Relaxed structures from a DFT study of SiH4 adsorbed on graphite(0001)

They can include metastable forms and reference structures, such as a clean host or a free molecule. Learned potentials proposed many of the starting structures, and made any amorphous part.

A slab (C150H4Si), relaxed in r2SCAN+rVV10 with the first 100 atoms held:
155
Lattice="12.2736 0 0 -6.1368 10.6293 0 0 0 24" pbc="T T F"
C 0 0 5
C 2.455 0 5
C 4.909 0 5
C 7.364 0 5
C 9.819 0 5
C 0 1.417 5
C 2.455 1.417 5
C 4.909 1.417 5
C 7.364 1.417 5
C 9.819 1.417 5
C -1.227 2.126 5
C 1.227 2.126 5
C 3.682 2.126 5
C 6.137 2.126 5
C 8.591 2.126 5
C -1.227 3.543 5
C 1.227 3.543 5
C 3.682 3.543 5
C 6.137 3.543 5
C 8.591 3.543 5
C -2.455 4.252 5
C 0 4.252 5
C 2.455 4.252 5
C 4.909 4.252 5
C 7.364 4.252 5
C -2.455 5.669 5
C 0 5.669 5
C 2.455 5.669 5
C 4.909 5.669 5
C 7.364 5.669 5
C -3.682 6.378 5
C -1.227 6.378 5
C 1.227 6.378 5
C 3.682 6.378 5
C 6.137 6.378 5
C -3.682 7.795 5
C -1.227 7.795 5
C 1.227 7.795 5
C 3.682 7.795 5
C 6.137 7.795 5
C -4.909 8.503 5
C -2.455 8.503 5
C 0 8.503 5
C 2.455 8.503 5
C 4.909 8.503 5
C -4.909 9.921 5
C -2.455 9.921 5
C 0 9.921 5
C 2.455 9.921 5
C 4.909 9.921 5
C 0 0 8.342
C 2.455 0 8.342
C 4.909 0 8.342
C 7.364 0 8.342
C 9.819 0 8.342
C 1.227 0.709 8.342
C 3.682 0.709 8.342
C 6.137 0.709 8.342
C 8.591 0.709 8.342
C 11.046 0.709 8.342
C -1.227 2.126 8.342
C 1.227 2.126 8.342
C 3.682 2.126 8.342
C 6.137 2.126 8.342
C 8.591 2.126 8.342
C 0 2.834 8.342
C 2.455 2.834 8.342
C 4.909 2.834 8.342
C 7.364 2.834 8.342
C 9.819 2.834 8.342
C -2.455 4.252 8.342
C 0 4.252 8.342
C 2.455 4.252 8.342
C 4.909 4.252 8.342
C 7.364 4.252 8.342
C -1.227 4.96 8.342
C 1.227 4.96 8.342
C 3.682 4.96 8.342
C 6.137 4.96 8.342
C 8.591 4.96 8.342
C -3.682 6.378 8.342
C -1.227 6.378 8.342
C 1.227 6.378 8.342
C 3.682 6.378 8.342
C 6.137 6.378 8.342
C -2.455 7.086 8.342
C 0 7.086 8.342
C 2.455 7.086 8.342
C 4.909 7.086 8.342
C 7.364 7.086 8.342
C -4.909 8.503 8.342
C -2.455 8.503 8.342
C 0 8.503 8.342
C 2.455 8.503 8.342
C 4.909 8.503 8.342
C -3.682 9.212 8.342
C -1.227 9.212 8.342
C 1.227 9.212 8.342
C 3.682 9.212 8.342
C 6.137 9.212 8.342
C 0.054 1.391 11.71
C 2.509 1.391 11.719
C 4.964 1.391 11.722
C 7.418 1.391 11.719
C 9.873 1.391 11.711
C -1.173 2.1 11.713
C 1.282 2.1 11.717
C 3.736 2.1 11.722
C 6.191 2.1 11.722
C 8.646 2.1 11.718
C -1.173 3.517 11.72
C 1.282 3.517 11.721
C 3.736 3.517 11.722
C 6.191 3.517 11.722
C 8.646 3.517 11.721
C -2.4 4.226 11.721
C 0.054 4.226 11.721
C 2.509 4.226 11.722
C 4.964 4.226 11.722
C 7.419 4.226 11.722
C -2.4 5.643 11.722
C 0.054 5.643 11.723
C 2.509 5.643 11.721
C 4.964 5.643 11.719
C 7.418 5.643 11.721
C -3.628 6.352 11.721
C -1.173 6.352 11.723
C 1.282 6.352 11.721
C 3.736 6.352 11.718
C 6.191 6.352 11.718
C -3.628 7.769 11.72
C -1.173 7.769 11.723
C 1.282 7.769 11.72
C 3.737 7.769 11.711
C 6.191 7.769 11.711
C -4.855 8.478 11.713
C -2.401 8.478 11.721
C 0.054 8.478 11.721
C 2.509 8.478 11.714
C 4.964 8.477 11.704
C -4.855 9.895 11.71
C -2.401 9.895 11.721
C 0.054 9.895 11.721
C 2.509 9.895 11.711
C 4.964 9.895 11.7
C -6.082 10.604 11.703
C -3.628 10.604 11.717
C -1.173 10.604 11.722
C 1.282 10.604 11.717
C 3.736 10.604 11.704
H 11.152 0.67 14.62
H 3.763 9.224 14.639
H 6.187 9.177 14.652
Si 4.986 9.906 15.129
H 4.978 9.925 16.611

A slab (C150H4Si), relaxed in r2SCAN+rVV10 with the first 100 atoms held:
155
Lattice="12.2736 0 0 -6.1368 10.6293 0 0 0 24" pbc="T T F"
C 0 0 5
C 2.455 0 5
C 4.909 0 5
C 7.364 0 5
C 9.819 0 5
C 0 1.417 5
C 2.455 1.417 5
C 4.909 1.417 5
C 7.364 1.417 5
C 9.819 1.417 5
C -1.227 2.126 5
C 1.227 2.126 5
C 3.682 2.126 5
C 6.137 2.126 5
C 8.591 2.126 5
C -1.227 3.543 5
C 1.227 3.543 5
C 3.682 3.543 5
C 6.137 3.543 5
C 8.591 3.543 5
C -2.455 4.252 5
C 0 4.252 5
C 2.455 4.252 5
C 4.909 4.252 5
C 7.364 4.252 5
C -2.455 5.669 5
C 0 5.669 5
C 2.455 5.669 5
C 4.909 5.669 5
C 7.364 5.669 5
C -3.682 6.378 5
C -1.227 6.378 5
C 1.227 6.378 5
C 3.682 6.378 5
C 6.137 6.378 5
C -3.682 7.795 5
C -1.227 7.795 5
C 1.227 7.795 5
C 3.682 7.795 5
C 6.137 7.795 5
C -4.909 8.503 5
C -2.455 8.503 5
C 0 8.503 5
C 2.455 8.503 5
C 4.909 8.503 5
C -4.909 9.921 5
C -2.455 9.921 5
C 0 9.921 5
C 2.455 9.921 5
C 4.909 9.921 5
C 0 0 8.342
C 2.455 0 8.342
C 4.909 0 8.342
C 7.364 0 8.342
C 9.819 0 8.342
C 1.227 0.709 8.342
C 3.682 0.709 8.342
C 6.137 0.709 8.342
C 8.591 0.709 8.342
C 11.046 0.709 8.342
C -1.227 2.126 8.342
C 1.227 2.126 8.342
C 3.682 2.126 8.342
C 6.137 2.126 8.342
C 8.591 2.126 8.342
C 0 2.834 8.342
C 2.455 2.834 8.342
C 4.909 2.834 8.342
C 7.364 2.834 8.342
C 9.819 2.834 8.342
C -2.455 4.252 8.342
C 0 4.252 8.342
C 2.455 4.252 8.342
C 4.909 4.252 8.342
C 7.364 4.252 8.342
C -1.227 4.96 8.342
C 1.227 4.96 8.342
C 3.682 4.96 8.342
C 6.137 4.96 8.342
C 8.591 4.96 8.342
C -3.682 6.378 8.342
C -1.227 6.378 8.342
C 1.227 6.378 8.342
C 3.682 6.378 8.342
C 6.137 6.378 8.342
C -2.455 7.086 8.342
C 0 7.086 8.342
C 2.455 7.086 8.342
C 4.909 7.086 8.342
C 7.364 7.086 8.342
C -4.909 8.503 8.342
C -2.455 8.503 8.342
C 0 8.503 8.342
C 2.455 8.503 8.342
C 4.909 8.503 8.342
C -3.682 9.212 8.342
C -1.227 9.212 8.342
C 1.227 9.212 8.342
C 3.682 9.212 8.342
C 6.137 9.212 8.342
C 0.181 1.413 11.702
C 2.636 1.413 11.711
C 5.09 1.413 11.715
C 7.545 1.413 11.713
C 10 1.413 11.704
C -1.046 2.122 11.696
C 1.408 2.122 11.705
C 3.863 2.122 11.713
C 6.318 2.122 11.715
C 8.773 2.122 11.708
C -1.046 3.539 11.694
C 1.408 3.539 11.704
C 3.863 3.539 11.713
C 6.318 3.539 11.715
C 8.772 3.539 11.706
C -2.274 4.248 11.7
C 0.181 4.248 11.698
C 2.636 4.248 11.71
C 5.09 4.248 11.715
C 7.545 4.248 11.712
C -2.274 5.665 11.707
C 0.181 5.665 11.705
C 2.636 5.665 11.711
C 5.091 5.665 11.715
C 7.545 5.665 11.714
C -3.501 6.374 11.713
C -1.046 6.373 11.709
C 1.408 6.373 11.71
C 3.863 6.374 11.714
C 6.318 6.374 11.715
C -3.501 7.791 11.715
C -1.046 7.791 11.714
C 1.408 7.791 11.714
C 3.863 7.791 11.715
C 6.318 7.791 11.715
C -4.728 8.499 11.715
C -2.274 8.499 11.715
C 0.181 8.499 11.714
C 2.636 8.499 11.714
C 5.091 8.499 11.714
C -4.728 9.917 11.713
C -2.274 9.917 11.715
C 0.181 9.917 11.716
C 2.636 9.917 11.714
C 5.09 9.917 11.711
C -5.956 10.625 11.709
C -3.501 10.625 11.713
C -1.046 10.625 11.715
C 1.408 10.625 11.714
C 3.863 10.625 11.71
H 0.077 2.664 14.57
H 9.948 2.969 14.675
H -0.86 4.899 14.667
Si -1.015 3.497 15.128
H -0.953 3.456 16.609

A slab (C150H4Si), relaxed in r2SCAN+rVV10 with the first 100 atoms held:
155
Lattice="12.2736 0 0 -6.1368 10.6293 0 0 0 24" pbc="T T F"
C 0 0 5
C 2.455 0 5
C 4.909 0 5
C 7.364 0 5
C 9.819 0 5
C 0 1.417 5
C 2.455 1.417 5
C 4.909 1.417 5
C 7.364 1.417 5
C 9.819 1.417 5
C -1.227 2.126 5
C 1.227 2.126 5
C 3.682 2.126 5
C 6.137 2.126 5
C 8.591 2.126 5
C -1.227 3.543 5
C 1.227 3.543 5
C 3.682 3.543 5
C 6.137 3.543 5
C 8.591 3.543 5
C -2.455 4.252 5
C 0 4.252 5
C 2.455 4.252 5
C 4.909 4.252 5
C 7.364 4.252 5
C -2.455 5.669 5
C 0 5.669 5
C 2.455 5.669 5
C 4.909 5.669 5
C 7.364 5.669 5
C -3.682 6.378 5
C -1.227 6.378 5
C 1.227 6.378 5
C 3.682 6.378 5
C 6.137 6.378 5
C -3.682 7.795 5
C -1.227 7.795 5
C 1.227 7.795 5
C 3.682 7.795 5
C 6.137 7.795 5
C -4.909 8.503 5
C -2.455 8.503 5
C 0 8.503 5
C 2.455 8.503 5
C 4.909 8.503 5
C -4.909 9.921 5
C -2.455 9.921 5
C 0 9.921 5
C 2.455 9.921 5
C 4.909 9.921 5
C 0 0 8.342
C 2.455 0 8.342
C 4.909 0 8.342
C 7.364 0 8.342
C 9.819 0 8.342
C 1.227 0.709 8.342
C 3.682 0.709 8.342
C 6.137 0.709 8.342
C 8.591 0.709 8.342
C 11.046 0.709 8.342
C -1.227 2.126 8.342
C 1.227 2.126 8.342
C 3.682 2.126 8.342
C 6.137 2.126 8.342
C 8.591 2.126 8.342
C 0 2.834 8.342
C 2.455 2.834 8.342
C 4.909 2.834 8.342
C 7.364 2.834 8.342
C 9.819 2.834 8.342
C -2.455 4.252 8.342
C 0 4.252 8.342
C 2.455 4.252 8.342
C 4.909 4.252 8.342
C 7.364 4.252 8.342
C -1.227 4.96 8.342
C 1.227 4.96 8.342
C 3.682 4.96 8.342
C 6.137 4.96 8.342
C 8.591 4.96 8.342
C -3.682 6.378 8.342
C -1.227 6.378 8.342
C 1.227 6.378 8.342
C 3.682 6.378 8.342
C 6.137 6.378 8.342
C -2.455 7.086 8.342
C 0 7.086 8.342
C 2.455 7.086 8.342
C 4.909 7.086 8.342
C 7.364 7.086 8.342
C -4.909 8.503 8.342
C -2.455 8.503 8.342
C 0 8.503 8.342
C 2.455 8.503 8.342
C 4.909 8.503 8.342
C -3.682 9.212 8.342
C -1.227 9.212 8.342
C 1.227 9.212 8.342
C 3.682 9.212 8.342
C 6.137 9.212 8.342
C -0.042 1.396 11.713
C 2.413 1.396 11.714
C 4.868 1.396 11.715
C 7.323 1.396 11.715
C 9.777 1.396 11.714
C 1.186 2.105 11.714
C 3.64 2.105 11.715
C 6.095 2.105 11.715
C 8.55 2.105 11.715
C 11.005 2.105 11.714
C -1.269 3.522 11.715
C 1.186 3.522 11.715
C 3.641 3.522 11.714
C 6.095 3.522 11.713
C 8.55 3.522 11.714
C -0.042 4.231 11.715
C 2.413 4.231 11.715
C 4.868 4.231 11.711
C 7.323 4.231 11.711
C 9.777 4.231 11.714
C -2.496 5.648 11.712
C -0.042 5.648 11.715
C 2.413 5.648 11.713
C 4.868 5.648 11.706
C 7.323 5.648 11.705
C -1.269 6.356 11.714
C 1.186 6.356 11.714
C 3.641 6.356 11.708
C 6.095 6.356 11.699
C 8.55 6.356 11.707
C -3.724 7.774 11.704
C -1.269 7.774 11.713
C 1.186 7.774 11.714
C 3.641 7.774 11.706
C 6.095 7.774 11.695
C -2.496 8.482 11.71
C -0.042 8.482 11.715
C 2.413 8.482 11.711
C 4.868 8.482 11.699
C 7.323 8.482 11.698
C -4.951 9.899 11.704
C -2.496 9.899 11.712
C -0.042 9.899 11.715
C 2.413 9.899 11.713
C 4.868 9.899 11.705
C -3.724 10.608 11.71
C -1.269 10.608 11.714
C 1.186 10.608 11.714
C 3.641 10.608 11.711
C 6.095 10.608 11.707
H 4.914 7.09 14.64
H 7.339 7.111 14.621
H 6.108 9.2 14.615
Si 6.124 7.804 15.116
H 6.136 7.816 16.598

A slab (C150H4Si), relaxed in r2SCAN+rVV10 with the first 100 atoms held:
155
Lattice="12.2736 0 0 -6.1368 10.6293 0 0 0 24" pbc="T T F"
C 0 0 5
C 2.455 0 5
C 4.909 0 5
C 7.364 0 5
C 9.819 0 5
C 0 1.417 5
C 2.455 1.417 5
C 4.909 1.417 5
C 7.364 1.417 5
C 9.819 1.417 5
C -1.227 2.126 5
C 1.227 2.126 5
C 3.682 2.126 5
C 6.137 2.126 5
C 8.591 2.126 5
C -1.227 3.543 5
C 1.227 3.543 5
C 3.682 3.543 5
C 6.137 3.543 5
C 8.591 3.543 5
C -2.455 4.252 5
C 0 4.252 5
C 2.455 4.252 5
C 4.909 4.252 5
C 7.364 4.252 5
C -2.455 5.669 5
C 0 5.669 5
C 2.455 5.669 5
C 4.909 5.669 5
C 7.364 5.669 5
C -3.682 6.378 5
C -1.227 6.378 5
C 1.227 6.378 5
C 3.682 6.378 5
C 6.137 6.378 5
C -3.682 7.795 5
C -1.227 7.795 5
C 1.227 7.795 5
C 3.682 7.795 5
C 6.137 7.795 5
C -4.909 8.503 5
C -2.455 8.503 5
C 0 8.503 5
C 2.455 8.503 5
C 4.909 8.503 5
C -4.909 9.921 5
C -2.455 9.921 5
C 0 9.921 5
C 2.455 9.921 5
C 4.909 9.921 5
C 0 0 8.342
C 2.455 0 8.342
C 4.909 0 8.342
C 7.364 0 8.342
C 9.819 0 8.342
C 1.227 0.709 8.342
C 3.682 0.709 8.342
C 6.137 0.709 8.342
C 8.591 0.709 8.342
C 11.046 0.709 8.342
C -1.227 2.126 8.342
C 1.227 2.126 8.342
C 3.682 2.126 8.342
C 6.137 2.126 8.342
C 8.591 2.126 8.342
C 0 2.834 8.342
C 2.455 2.834 8.342
C 4.909 2.834 8.342
C 7.364 2.834 8.342
C 9.819 2.834 8.342
C -2.455 4.252 8.342
C 0 4.252 8.342
C 2.455 4.252 8.342
C 4.909 4.252 8.342
C 7.364 4.252 8.342
C -1.227 4.96 8.342
C 1.227 4.96 8.342
C 3.682 4.96 8.342
C 6.137 4.96 8.342
C 8.591 4.96 8.342
C -3.682 6.378 8.342
C -1.227 6.378 8.342
C 1.227 6.378 8.342
C 3.682 6.378 8.342
C 6.137 6.378 8.342
C -2.455 7.086 8.342
C 0 7.086 8.342
C 2.455 7.086 8.342
C 4.909 7.086 8.342
C 7.364 7.086 8.342
C -4.909 8.503 8.342
C -2.455 8.503 8.342
C 0 8.503 8.342
C 2.455 8.503 8.342
C 4.909 8.503 8.342
C -3.682 9.212 8.342
C -1.227 9.212 8.342
C 1.227 9.212 8.342
C 3.682 9.212 8.342
C 6.137 9.212 8.342
C -0.097 1.264 11.695
C 2.357 1.264 11.708
C 4.812 1.264 11.716
C 7.267 1.264 11.717
C 9.722 1.264 11.706
C 1.13 1.973 11.702
C 3.585 1.973 11.713
C 6.04 1.973 11.717
C 8.495 1.973 11.714
C 10.949 1.973 11.701
C -1.324 3.39 11.709
C 1.13 3.39 11.709
C 3.585 3.39 11.714
C 6.04 3.39 11.718
C 8.494 3.39 11.718
C -0.097 4.099 11.711
C 2.357 4.099 11.713
C 4.812 4.099 11.716
C 7.267 4.099 11.719
C 9.722 4.099 11.716
C -2.552 5.516 11.718
C -0.097 5.516 11.716
C 2.357 5.516 11.715
C 4.812 5.516 11.715
C 7.267 5.516 11.717
C -1.325 6.225 11.717
C 1.13 6.225 11.716
C 3.585 6.225 11.715
C 6.04 6.225 11.715
C 8.494 6.225 11.717
C -3.779 7.642 11.714
C -1.325 7.642 11.716
C 1.13 7.642 11.716
C 3.585 7.642 11.713
C 6.04 7.642 11.711
C -2.552 8.351 11.714
C -0.097 8.351 11.716
C 2.357 8.351 11.714
C 4.812 8.351 11.709
C 7.267 8.351 11.71
C -5.007 9.768 11.704
C -2.552 9.768 11.713
C -0.097 9.768 11.716
C 2.358 9.768 11.713
C 4.813 9.768 11.703
C -3.779 10.477 11.708
C -1.325 10.477 11.715
C 1.13 10.476 11.716
C 3.585 10.476 11.707
C 6.04 10.476 11.696
H 11.542 0.384 14.592
H 0.038 2.681 14.675
H 9.944 2.187 14.831
Si -0.968 1.72 15.189
H -0.847 1.622 16.663
